Relaxed structures from a DFT study of P at the Σ3 (112)[1-10] symmetric tilt grain boundary in fcc Rh

They can include metastable forms and reference structures, such as a clean host or a free molecule. Learned potentials proposed many of the starting structures, and made any amorphous part.

A periodic cell (1 P and 128 Rh atoms), relaxed in r2SCAN with the first 24 atoms held:
129
Lattice="5.3749 6.5829 0 -5.3749 6.5829 0 0 0 25.2378" pbc="T T T"
Rh 0.672 1.58 0.533
Rh -2.016 8.163 0.533
Rh 0.672 8.163 0.533
Rh 3.359 8.163 0.533
Rh -3.359 6.036 1.347
Rh -0.672 6.036 1.347
Rh 2.016 6.036 1.347
Rh 4.703 6.036 1.347
Rh -2.016 3.812 1.971
Rh 0.672 3.812 1.971
Rh -2.016 10.395 1.971
Rh 0.672 10.395 1.971
Rh -4.703 7.104 23.267
Rh -2.016 7.104 23.267
Rh 0.672 7.104 23.267
Rh 3.359 7.104 23.267
Rh -0.672 2.744 23.891
Rh 2.016 2.744 23.891
Rh -0.672 9.327 23.891
Rh 2.016 9.327 23.891
Rh -2.016 4.871 24.705
Rh 0.672 4.871 24.705
Rh 3.359 4.871 24.705
Rh 0.672 11.454 24.705
Rh -0.672 1.649 2.805
Rh -3.359 8.232 2.805
Rh -0.672 8.23 2.806
Rh 2.015 8.23 2.806
Rh -4.703 6.024 3.625
Rh -2.015 6.024 3.626
Rh 0.672 6.025 3.63
Rh 3.358 6.024 3.627
Rh -0.673 3.836 4.319
Rh 2.015 3.837 4.32
Rh -0.673 10.418 4.317
Rh 2.014 10.418 4.317
Rh 0.671 1.653 5.131
Rh -2.017 8.233 5.131
Rh 0.671 8.234 5.13
Rh 3.359 8.233 5.131
Rh -3.371 6.041 5.908
Rh -0.677 6.045 5.921
Rh 2.018 6.046 5.921
Rh 4.711 6.041 5.909
Rh -2.02 3.84 6.637
Rh 0.671 3.84 6.637
Rh -2.013 10.423 6.637
Rh 0.671 10.426 6.639
Rh -0.671 1.653 7.444
Rh -3.363 8.235 7.443
Rh -0.673 8.237 7.449
Rh 2.013 8.237 7.45
Rh -4.704 6.051 8.247
Rh -2.034 6.055 8.201
Rh 0.671 6.051 8.207
Rh 3.375 6.056 8.201
Rh -0.675 3.858 8.935
Rh 2.015 3.858 8.935
Rh -0.671 10.446 8.945
Rh 2.011 10.446 8.945
Rh 0.669 1.645 9.785
Rh -2.037 8.241 9.763
Rh 3.376 8.241 9.763
Rh 0.67 8.264 9.765
Rh -0.76 6.017 10.523
Rh 2.099 6.018 10.523
Rh -3.373 6.07 10.623
Rh 4.712 6.071 10.624
Rh -2.045 3.83 11.227
Rh 0.67 3.806 11.242
Rh -1.99 10.413 11.227
Rh 0.67 10.45 11.247
Rh -0.679 1.715 12.087
P 0.669 6.429 12.144
Rh -3.357 8.295 12.087
Rh -0.701 8.353 12.138
Rh 2.039 8.352 12.137
Rh -0.739 4.919 13.175
Rh 2.077 4.92 13.176
Rh -3.367 4.988 13.159
Rh -0.671 11.57 13.159
Rh -4.705 7.125 13.968
Rh -2.042 7.131 14.012
Rh 3.384 7.131 14.012
Rh 0.671 7.248 14.171
Rh -0.661 2.751 14.642
Rh 2.001 2.75 14.643
Rh -0.699 9.381 14.642
Rh 2.039 9.382 14.642
Rh -2.014 4.941 15.475
Rh 0.67 4.923 15.508
Rh 3.354 4.941 15.475
Rh 0.669 11.528 15.46
Rh -3.367 7.138 16.296
Rh -0.701 7.132 16.335
Rh 2.042 7.132 16.335
Rh 4.708 7.138 16.296
Rh 0.671 2.741 16.998
Rh -2.013 2.751 16.995
Rh -2.02 9.334 16.995
Rh 0.67 9.332 16.988
Rh -3.366 4.934 17.797
Rh -0.678 4.934 17.805
Rh 2.019 4.934 17.806
Rh -0.668 11.517 17.797
Rh -4.704 7.124 18.602
Rh -2.027 7.128 18.613
Rh 0.671 7.127 18.608
Rh 3.37 7.128 18.614
Rh -0.672 2.746 19.313
Rh 2.013 2.746 19.313
Rh -0.673 9.329 19.307
Rh 2.014 9.329 19.306
Rh -2.018 4.936 20.111
Rh 0.671 4.936 20.111
Rh 3.361 4.935 20.111
Rh 0.671 11.518 20.112
Rh -3.362 7.123 20.926
Rh -0.673 7.124 20.92
Rh 2.016 7.124 20.92
Rh 4.705 7.123 20.926
Rh -2.017 2.728 21.608
Rh 0.672 2.729 21.61
Rh -2.015 9.311 21.608
Rh 0.672 9.31 21.607
Rh -3.36 4.934 22.434
Rh -0.673 4.936 22.432
Rh 2.016 4.936 22.432
Rh -0.672 11.517 22.435

A periodic cell (1 P and 127 Rh atoms), relaxed in r2SCAN with the first 24 atoms held:
128
Lattice="5.3749 6.5829 0 -5.3749 6.5829 0 0 0 25.2378" pbc="T T T"
Rh 0.672 1.58 0.533
Rh -2.016 8.163 0.533
Rh 0.672 8.163 0.533
Rh 3.359 8.163 0.533
Rh -3.359 6.036 1.347
Rh -0.672 6.036 1.347
Rh 2.016 6.036 1.347
Rh 4.703 6.036 1.347
Rh -2.016 3.812 1.971
Rh 0.672 3.812 1.971
Rh -2.016 10.395 1.971
Rh 0.672 10.395 1.971
Rh -4.703 7.104 23.267
Rh -2.016 7.104 23.267
Rh 0.672 7.104 23.267
Rh 3.359 7.104 23.267
Rh -0.672 2.744 23.891
Rh 2.016 2.744 23.891
Rh -0.672 9.327 23.891
Rh 2.016 9.327 23.891
Rh -2.016 4.871 24.705
Rh 0.672 4.871 24.705
Rh 3.359 4.871 24.705
Rh 0.672 11.454 24.705
Rh -0.672 1.639 2.82
Rh -3.358 8.221 2.817
Rh -0.672 8.221 2.817
Rh 2.015 8.221 2.817
Rh -4.702 6.009 3.648
Rh -2.014 6.008 3.647
Rh 0.671 6.009 3.647
Rh 3.359 6.009 3.649
Rh -0.673 3.819 4.346
Rh 2.016 3.819 4.341
Rh -0.672 10.4 4.341
Rh 2.013 10.402 4.341
Rh 0.675 1.629 5.152
Rh -2.014 8.21 5.154
Rh 0.67 8.211 5.154
Rh 3.356 8.211 5.152
Rh -3.36 6.013 5.958
Rh -0.673 6.015 5.962
Rh 2.014 6.012 5.959
Rh 4.702 6.016 5.959
Rh -2.019 3.812 6.676
Rh 0.676 3.812 6.676
Rh -2.012 10.39 6.683
Rh 0.668 10.391 6.683
Rh -0.673 1.618 7.465
Rh -3.366 8.197 7.468
Rh -0.673 8.195 7.48
Rh 2.019 8.197 7.469
Rh -4.702 6.004 8.292
Rh -2.011 6.006 8.296
Rh 0.667 6.006 8.296
Rh 3.358 6.004 8.291
Rh -0.673 3.819 8.982
Rh 2.018 3.814 8.996
Rh -0.673 10.394 9.008
Rh 2.011 10.397 8.996
Rh 0.663 1.616 9.793
Rh -2.03 8.175 9.821
Rh 0.685 8.174 9.82
Rh 3.366 8.199 9.793
Rh -3.384 6.009 10.653
Rh 2.039 6.008 10.652
Rh 4.702 6.005 10.654
Rh -0.673 6.079 10.729
Rh -2.016 3.816 11.283
Rh 0.671 3.816 11.283
Rh -1.983 10.316 11.342
Rh 0.639 10.317 11.34
P -0.676 8.153 11.963
Rh -0.674 1.683 12.09
Rh -3.429 8.265 12.07
Rh 2.082 8.265 12.069
Rh -3.37 5.02 13.154
Rh -0.674 4.985 13.167
Rh 2.021 5.021 13.153
Rh -0.674 11.632 13.167
Rh -1.977 7.207 13.853
Rh 0.632 7.206 13.854
Rh -4.688 7.14 13.984
Rh 3.342 7.14 13.984
Rh -0.673 2.788 14.595
Rh 2.008 2.794 14.576
Rh -0.673 9.398 14.627
Rh 2.021 9.376 14.575
Rh -2.015 4.971 15.427
Rh 0.668 4.971 15.428
Rh 3.351 4.962 15.444
Rh 0.677 11.544 15.445
Rh -0.673 7.176 16.225
Rh 2.002 7.168 16.25
Rh -3.348 7.168 16.25
Rh 4.701 7.164 16.264
Rh -2.019 2.771 16.947
Rh 0.672 2.771 16.948
Rh -2.018 9.35 16.958
Rh 0.672 9.351 16.959
Rh -3.357 4.958 17.767
Rh -0.673 4.963 17.757
Rh 2.011 4.957 17.767
Rh -0.673 11.536 17.772
Rh -4.7 7.147 18.563
Rh -2.012 7.143 18.565
Rh 0.668 7.144 18.565
Rh 3.354 7.146 18.563
Rh -0.673 2.763 19.277
Rh 2.016 2.762 19.28
Rh -0.673 9.343 19.285
Rh 2.013 9.346 19.28
Rh -2.015 4.949 20.084
Rh 0.67 4.949 20.084
Rh 3.358 4.951 20.088
Rh 0.672 11.534 20.087
Rh -3.358 7.135 20.896
Rh -0.672 7.133 20.903
Rh 2.014 7.135 20.896
Rh 4.703 7.136 20.89
Rh -2.015 2.737 21.592
Rh 0.671 2.737 21.593
Rh -2.017 9.321 21.593
Rh 0.673 9.32 21.593
Rh -3.36 4.941 22.421
Rh -0.672 4.941 22.421
Rh 2.015 4.941 22.421
Rh -0.672 11.525 22.42

A periodic cell (1 P and 127 Rh atoms), relaxed in r2SCAN with the first 24 atoms held:
128
Lattice="5.3749 6.5829 0 -5.3749 6.5829 0 0 0 25.2378" pbc="T T T"
Rh 0.672 1.58 0.533
Rh -2.016 8.163 0.533
Rh 0.672 8.163 0.533
Rh 3.359 8.163 0.533
Rh -3.359 6.036 1.347
Rh -0.672 6.036 1.347
Rh 2.016 6.036 1.347
Rh 4.703 6.036 1.347
Rh -2.016 3.812 1.971
Rh 0.672 3.812 1.971
Rh -2.016 10.395 1.971
Rh 0.672 10.395 1.971
Rh -4.703 7.104 23.267
Rh -2.016 7.104 23.267
Rh 0.672 7.104 23.267
Rh 3.359 7.104 23.267
Rh -0.672 2.744 23.891
Rh 2.016 2.744 23.891
Rh -0.672 9.327 23.891
Rh 2.016 9.327 23.891
Rh -2.016 4.871 24.705
Rh 0.672 4.871 24.705
Rh 3.359 4.871 24.705
Rh 0.672 11.454 24.705
Rh -0.671 1.648 2.817
Rh -3.358 8.231 2.819
Rh -0.673 8.232 2.818
Rh 2.015 8.231 2.817
Rh -4.704 6.028 3.648
Rh -2.015 6.028 3.648
Rh 0.673 6.027 3.648
Rh 3.36 6.025 3.649
Rh -0.67 3.842 4.339
Rh 2.017 3.839 4.339
Rh -0.674 10.421 4.34
Rh 2.012 10.425 4.34
Rh 0.672 1.655 5.151
Rh -2.016 8.24 5.16
Rh 0.671 8.237 5.151
Rh 3.359 8.238 5.152
Rh 2.013 6.047 5.962
Rh 4.702 6.048 5.963
Rh -3.362 6.051 5.961
Rh -0.672 6.051 5.961
Rh 0.674 3.849 6.666
Rh -2.016 3.855 6.664
Rh -2.016 10.431 6.686
Rh 0.669 10.433 6.665
Rh -0.671 1.659 7.473
Rh -3.36 8.25 7.476
Rh -0.674 8.25 7.477
Rh 2.01 8.241 7.473
Rh 3.359 6.049 8.284
Rh -4.701 6.056 8.3
Rh -2.015 6.061 8.301
Rh 0.669 6.055 8.3
Rh -0.681 3.871 8.953
Rh 2.02 10.454 8.953
Rh 2.027 3.87 9.055
Rh -0.688 10.454 9.056
Rh 0.658 1.658 9.807
Rh 0.682 8.241 9.807
Rh 3.356 8.237 9.808
Rh -2.017 8.251 9.797
Rh -3.353 6.128 10.697
Rh -0.681 6.128 10.697
Rh 2.023 6.051 10.67
Rh 4.693 6.052 10.67
Rh 0.571 3.855 11.241
Rh 0.769 10.437 11.241
P -2.021 10.512 11.212
Rh -2.017 3.866 11.255
Rh -0.686 1.727 12.092
Rh 2.023 8.309 12.093
Rh -3.348 8.466 12.071
Rh -0.689 8.467 12.071
Rh 2.048 4.883 13.084
Rh -0.712 11.463 13.081
Rh -3.369 4.975 13.161
Rh -0.668 4.974 13.161
Rh -4.694 7.093 13.912
Rh -2.018 7.112 13.898
Rh 0.658 7.093 13.913
Rh 3.358 7.056 13.922
Rh -0.678 2.729 14.585
Rh 2.008 2.703 14.638
Rh -0.671 9.286 14.639
Rh 2.015 9.311 14.585
Rh -2.018 4.905 15.424
Rh 0.674 4.901 15.419
Rh 3.356 4.888 15.406
Rh 0.664 11.484 15.418
Rh -3.362 7.106 16.239
Rh -0.674 7.106 16.239
Rh 2.012 7.104 16.228
Rh 4.702 7.104 16.228
Rh -2.017 2.714 16.944
Rh 0.666 2.714 16.955
Rh -2.018 9.296 16.963
Rh 0.674 9.297 16.954
Rh -3.364 4.909 17.754
Rh -0.671 4.909 17.754
Rh 2.015 4.908 17.755
Rh -0.675 11.491 17.755
Rh 3.358 7.102 18.547
Rh -4.706 7.102 18.555
Rh -2.017 7.102 18.559
Rh 0.673 7.102 18.555
Rh -0.675 2.723 19.281
Rh 2.012 2.726 19.283
Rh -0.672 9.309 19.284
Rh 2.015 9.306 19.281
Rh -2.017 4.919 20.075
Rh 0.671 4.92 20.081
Rh 3.359 4.922 20.081
Rh 0.671 11.502 20.081
Rh -3.36 7.111 20.893
Rh -0.673 7.111 20.893
Rh 2.015 7.111 20.891
Rh 4.702 7.11 20.891
Rh -2.016 2.717 21.593
Rh 0.67 2.718 21.593
Rh -2.016 9.301 21.591
Rh 0.673 9.301 21.593
Rh -3.36 4.93 22.418
Rh -0.672 4.931 22.417
Rh 2.015 4.931 22.418
Rh -0.672 11.514 22.419

A periodic cell (1 P and 127 Rh atoms), relaxed in r2SCAN with the first 24 atoms held:
128
Lattice="5.3749 6.5829 0 -5.3749 6.5829 0 0 0 25.2378" pbc="T T T"
Rh 0.672 1.58 0.533
Rh -2.016 8.163 0.533
Rh 0.672 8.163 0.533
Rh 3.359 8.163 0.533
Rh -3.359 6.036 1.347
Rh -0.672 6.036 1.347
Rh 2.016 6.036 1.347
Rh 4.703 6.036 1.347
Rh -2.016 3.812 1.971
Rh 0.672 3.812 1.971
Rh -2.016 10.395 1.971
Rh 0.672 10.395 1.971
Rh -4.703 7.104 23.267
Rh -2.016 7.104 23.267
Rh 0.672 7.104 23.267
Rh 3.359 7.104 23.267
Rh -0.672 2.744 23.891
Rh 2.016 2.744 23.891
Rh -0.672 9.327 23.891
Rh 2.016 9.327 23.891
Rh -2.016 4.871 24.705
Rh 0.672 4.871 24.705
Rh 3.359 4.871 24.705
Rh 0.672 11.454 24.705
Rh -0.672 1.644 2.815
Rh -3.361 8.229 2.814
Rh -0.672 8.229 2.812
Rh 2.018 8.229 2.814
Rh -4.704 6.023 3.643
Rh -2.016 6.023 3.645
Rh 0.671 6.023 3.645
Rh 3.36 6.023 3.643
Rh -0.673 3.833 4.335
Rh 2.014 3.834 4.333
Rh -0.672 10.418 4.334
Rh 2.015 10.417 4.333
Rh -2.015 8.232 5.144
Rh 0.67 8.232 5.143
Rh 3.358 8.23 5.15
Rh 0.672 1.648 5.15
Rh -3.355 6.042 5.942
Rh 2.009 6.042 5.942
Rh -0.673 6.047 5.96
Rh 4.701 6.04 5.955
Rh -2.016 3.841 6.666
Rh 0.673 3.841 6.666
Rh -2.016 10.422 6.658
Rh 0.673 10.422 6.658
Rh -0.672 1.651 7.463
Rh -3.356 8.231 7.465
Rh -0.672 8.223 7.47
Rh 2.011 8.23 7.465
Rh -4.719 6.038 8.299
Rh -2.023 6.047 8.284
Rh 0.679 6.047 8.285
Rh 3.376 6.037 8.303
Rh -0.674 3.869 8.977
Rh 2.018 3.863 8.974
Rh -0.673 10.407 8.958
Rh 2.01 10.445 8.974
Rh 0.686 1.659 9.795
Rh -2.017 8.232 9.805
Rh 0.67 8.233 9.803
Rh 3.342 8.242 9.795
P 4.707 6.271 10.456
Rh -3.383 6.057 10.66
Rh -0.673 6.065 10.665
Rh 2.034 6.058 10.662
Rh -2.013 3.832 11.273
Rh 0.666 3.832 11.272
Rh -2.004 10.452 11.258
Rh 0.655 10.452 11.258
Rh -0.675 1.616 12.056
Rh -3.348 8.321 12.1
Rh -0.673 8.311 12.082
Rh 1.999 8.322 12.099
Rh -3.362 4.979 13.162
Rh -0.674 4.988 13.156
Rh 2.013 4.979 13.163
Rh -0.674 11.567 13.156
Rh -4.688 7.117 13.969
Rh -2.013 7.119 13.962
Rh 0.666 7.119 13.962
Rh 3.341 7.117 13.97
Rh -0.673 2.75 14.567
Rh 2.013 2.757 14.601
Rh -0.674 9.343 14.597
Rh 2.014 9.34 14.6
Rh -2.015 4.926 15.438
Rh 0.668 4.926 15.438
Rh 3.359 4.927 15.444
Rh 0.669 11.511 15.443
Rh -3.356 7.133 16.266
Rh -0.674 7.139 16.26
Rh 2.009 7.133 16.266
Rh 4.702 7.137 16.256
Rh -2.014 2.738 16.956
Rh 0.667 2.739 16.956
Rh -2.017 9.323 16.962
Rh 0.671 9.323 16.962
Rh -3.36 4.928 17.771
Rh -0.673 4.928 17.769
Rh 2.013 4.928 17.77
Rh -0.673 11.511 17.773
Rh -4.703 7.12 18.571
Rh -2.016 7.12 18.573
Rh 0.67 7.12 18.573
Rh 3.359 7.12 18.571
Rh -0.673 2.74 19.286
Rh 2.012 2.741 19.286
Rh -0.673 9.323 19.289
Rh 2.016 9.324 19.286
Rh -2.015 4.933 20.091
Rh 0.671 4.933 20.091
Rh 3.358 4.934 20.09
Rh 0.672 11.516 20.091
Rh -3.359 7.121 20.902
Rh -0.672 7.122 20.902
Rh 2.015 7.121 20.903
Rh 4.703 7.121 20.902
Rh -2.016 2.726 21.595
Rh 0.672 2.725 21.596
Rh -2.017 9.309 21.595
Rh 0.672 9.309 21.595
Rh -3.359 4.934 22.424
Rh -0.672 4.934 22.423
Rh 2.015 4.934 22.424
Rh -0.672 11.518 22.422

A periodic cell (1 P and 128 Rh atoms), relaxed in r2SCAN with the first 24 atoms held:
129
Lattice="5.3749 6.5829 0 -5.3749 6.5829 0 0 0 25.2378" pbc="T T T"
Rh 0.672 1.58 0.533
Rh -2.016 8.163 0.533
Rh 0.672 8.163 0.533
Rh 3.359 8.163 0.533
Rh -3.359 6.036 1.347
Rh -0.672 6.036 1.347
Rh 2.016 6.036 1.347
Rh 4.703 6.036 1.347
Rh -2.016 3.812 1.971
Rh 0.672 3.812 1.971
Rh -2.016 10.395 1.971
Rh 0.672 10.395 1.971
Rh -4.703 7.104 23.267
Rh -2.016 7.104 23.267
Rh 0.672 7.104 23.267
Rh 3.359 7.104 23.267
Rh -0.672 2.744 23.891
Rh 2.016 2.744 23.891
Rh -0.672 9.327 23.891
Rh 2.016 9.327 23.891
Rh -2.016 4.871 24.705
Rh 0.672 4.871 24.705
Rh 3.359 4.871 24.705
Rh 0.672 11.454 24.705
Rh -0.671 1.634 2.805
Rh -3.359 8.217 2.805
Rh -0.674 8.217 2.803
Rh 2.018 8.216 2.804
Rh -4.703 6.005 3.626
Rh -2.011 5.998 3.622
Rh 0.672 5.995 3.617
Rh 3.354 5.999 3.623
Rh -0.672 3.807 4.323
Rh 2.016 3.807 4.323
Rh -0.666 10.39 4.316
Rh 2.01 10.389 4.315
Rh 0.671 1.616 5.134
Rh -2.017 8.194 5.127
Rh 0.672 8.194 5.121
Rh 3.36 8.194 5.127
Rh -3.359 6.001 5.909
Rh -0.669 5.991 5.917
Rh 2.01 5.992 5.917
Rh 4.701 6.001 5.908
Rh -2.029 3.795 6.617
Rh 0.672 3.79 6.645
Rh -2.003 10.379 6.616
Rh 0.671 10.373 6.65
Rh -0.672 1.601 7.442
Rh -3.361 8.184 7.442
Rh -0.667 8.164 7.427
Rh 2.008 8.165 7.427
Rh -4.704 5.962 8.204
Rh -2.023 5.979 8.21
Rh 0.671 5.995 8.23
Rh 3.367 5.98 8.209
Rh -0.699 3.776 8.974
Rh 2.04 3.777 8.972
Rh -0.682 10.341 8.956
Rh 2.022 10.342 8.956
Rh -2.012 8.19 9.727
Rh 3.353 8.191 9.726
Rh 0.67 1.544 9.822
Rh 0.67 8.18 9.771
Rh -3.369 5.861 10.476
Rh 4.711 5.861 10.476
P 0.672 4.291 10.698
Rh -0.724 6.044 10.671
Rh 2.066 6.045 10.67
Rh 0.671 10.348 11.317
Rh -1.975 3.718 11.373
Rh -2.059 10.301 11.372
Rh -0.892 1.176 11.996
Rh -3.144 7.763 11.997
Rh -0.638 8.244 12.111
Rh 1.978 8.244 12.111
Rh 0.667 3.035 12.445
Rh -3.358 5.135 13.137
Rh -0.679 11.717 13.137
Rh -0.686 5.136 13.189
Rh 2.026 5.135 13.188
Rh -4.704 7.26 14.031
Rh -1.999 7.241 14.112
Rh 0.67 7.216 14.067
Rh 3.338 7.242 14.112
Rh -0.674 9.467 14.598
Rh 2.013 9.467 14.6
Rh -0.696 2.874 14.714
Rh 2.036 2.874 14.713
Rh 0.67 11.613 15.448
Rh -2.024 5.033 15.485
Rh 0.67 5.03 15.488
Rh 3.364 5.032 15.485
Rh -3.359 7.231 16.335
Rh -0.661 7.227 16.346
Rh 2.001 7.227 16.347
Rh 4.699 7.231 16.335
Rh -2.031 2.832 17.005
Rh 0.67 2.832 17.015
Rh -2.005 9.414 17.005
Rh 0.67 9.42 16.981
Rh -3.365 5.006 17.794
Rh -0.676 5.007 17.808
Rh 2.017 5.007 17.808
Rh -0.67 11.589 17.793
Rh -4.704 7.184 18.622
Rh -2.016 7.184 18.625
Rh 0.671 7.186 18.64
Rh 3.358 7.184 18.625
Rh -0.677 2.8 19.31
Rh 2.017 2.8 19.311
Rh -0.667 9.382 19.318
Rh 2.007 9.382 19.318
Rh -2.019 4.976 20.113
Rh 0.671 4.978 20.115
Rh 3.361 4.977 20.113
Rh 0.671 11.562 20.112
Rh -3.36 7.157 20.933
Rh -0.675 7.156 20.933
Rh 2.017 7.156 20.933
Rh 4.703 7.157 20.933
Rh -2.017 2.758 21.61
Rh 0.671 2.759 21.605
Rh -2.015 9.341 21.61
Rh 0.671 9.34 21.613
Rh -0.672 4.95 22.435
Rh 2.015 4.95 22.435
Rh -3.359 4.951 22.435
Rh -0.673 11.534 22.436

A periodic cell (1 P and 128 Rh atoms), relaxed in r2SCAN with the first 24 atoms held:
129
Lattice="5.3749 6.5829 0 -5.3749 6.5829 0 0 0 25.2378" pbc="T T T"
Rh 0.672 1.58 0.533
Rh -2.016 8.163 0.533
Rh 0.672 8.163 0.533
Rh 3.359 8.163 0.533
Rh -3.359 6.036 1.347
Rh -0.672 6.036 1.347
Rh 2.016 6.036 1.347
Rh 4.703 6.036 1.347
Rh -2.016 3.812 1.971
Rh 0.672 3.812 1.971
Rh -2.016 10.395 1.971
Rh 0.672 10.395 1.971
Rh -4.703 7.104 23.267
Rh -2.016 7.104 23.267
Rh 0.672 7.104 23.267
Rh 3.359 7.104 23.267
Rh -0.672 2.744 23.891
Rh 2.016 2.744 23.891
Rh -0.672 9.327 23.891
Rh 2.016 9.327 23.891
Rh -2.016 4.871 24.705
Rh 0.672 4.871 24.705
Rh 3.359 4.871 24.705
Rh 0.672 11.454 24.705
Rh -0.674 1.64 2.801
Rh -3.361 8.225 2.804
Rh -0.673 8.224 2.802
Rh 2.014 8.225 2.802
Rh -4.704 6.012 3.623
Rh -2.019 6.012 3.623
Rh 0.67 6.011 3.625
Rh 3.357 6.011 3.626
Rh -0.677 3.823 4.318
Rh 2.012 3.822 4.321
Rh -0.675 10.405 4.321
Rh 2.014 10.405 4.318
Rh 0.667 1.635 5.124
Rh -2.02 8.217 5.124
Rh 0.668 8.216 5.12
Rh 3.353 8.216 5.12
Rh -3.363 6.018 5.916
Rh -0.682 6.022 5.913
Rh 2.01 6.024 5.917
Rh 4.702 6.023 5.912
Rh -2.018 3.816 6.644
Rh 0.662 3.819 6.638
Rh -2.02 10.402 6.637
Rh 0.672 10.4 6.639
Rh -0.684 1.624 7.426
Rh -3.368 8.207 7.429
Rh -0.678 8.205 7.428
Rh 2.005 8.205 7.431
Rh -4.709 6.003 8.226
Rh -2.021 6.007 8.233
Rh 0.654 6.016 8.22
Rh 3.363 6.018 8.219
Rh 2 3.827 8.938
Rh -0.669 10.403 8.931
Rh 2.012 10.394 8.948
Rh -0.679 3.823 8.963
Rh 0.651 1.602 9.725
Rh -2.024 8.191 9.731
Rh 0.65 8.212 9.765
Rh 3.346 8.213 9.752
Rh 1.999 6.046 10.462
Rh -3.362 5.972 10.553
Rh -0.68 6.035 10.6
Rh 4.699 6.022 10.589
Rh -2.022 10.42 11.18
Rh -2.017 3.807 11.278
Rh 0.669 3.781 11.281
Rh 0.669 10.396 11.264
Rh -3.416 8.114 11.938
Rh -0.688 1.654 12.018
Rh -0.695 8.28 12.059
Rh 1.999 8.251 12.059
Rh 1.948 5.461 12.872
Rh -3.356 5.043 13.139
Rh -0.665 5.134 13.104
Rh -0.703 11.6 13.124
Rh -2.721 9.82 13.662
Rh -4.729 7.126 13.942
Rh -2.032 7.206 13.985
Rh 0.653 7.232 14.041
Rh 3.385 7.219 14.019
Rh -0.675 2.879 14.444
Rh 2.036 9.412 14.606
Rh -0.536 9.398 14.704
P 1.41 2.338 15.129
Rh -1.974 4.979 15.436
Rh 0.729 4.991 15.399
Rh 3.4 5.033 15.483
Rh 0.711 11.55 15.464
Rh -3.313 7.123 16.33
Rh -0.655 7.177 16.305
Rh 2.035 7.189 16.298
Rh 4.708 7.189 16.304
Rh -2.01 2.797 16.989
Rh -1.994 9.376 16.991
Rh 0.689 9.367 17.012
Rh 0.656 2.84 17.11
Rh -3.352 4.936 17.81
Rh -0.675 4.979 17.793
Rh 2.035 4.985 17.784
Rh -0.656 11.558 17.786
Rh -4.699 7.151 18.634
Rh -2.013 7.155 18.616
Rh 0.677 7.156 18.606
Rh 3.374 7.159 18.6
Rh 2.025 2.775 19.329
Rh 2.024 9.342 19.327
Rh -0.661 9.356 19.32
Rh -0.703 2.764 19.364
Rh -2.01 4.958 20.111
Rh 0.676 4.955 20.105
Rh 3.365 4.959 20.109
Rh 0.675 11.539 20.107
Rh -3.355 7.141 20.93
Rh -0.668 7.138 20.922
Rh 2.016 7.139 20.919
Rh 4.702 7.14 20.93
Rh -2.023 2.743 21.633
Rh 0.674 2.745 21.618
Rh -2.015 9.327 21.608
Rh 0.667 9.325 21.606
Rh -3.358 4.945 22.436
Rh -0.668 4.945 22.435
Rh 2.018 4.944 22.432
Rh -0.671 11.526 22.433
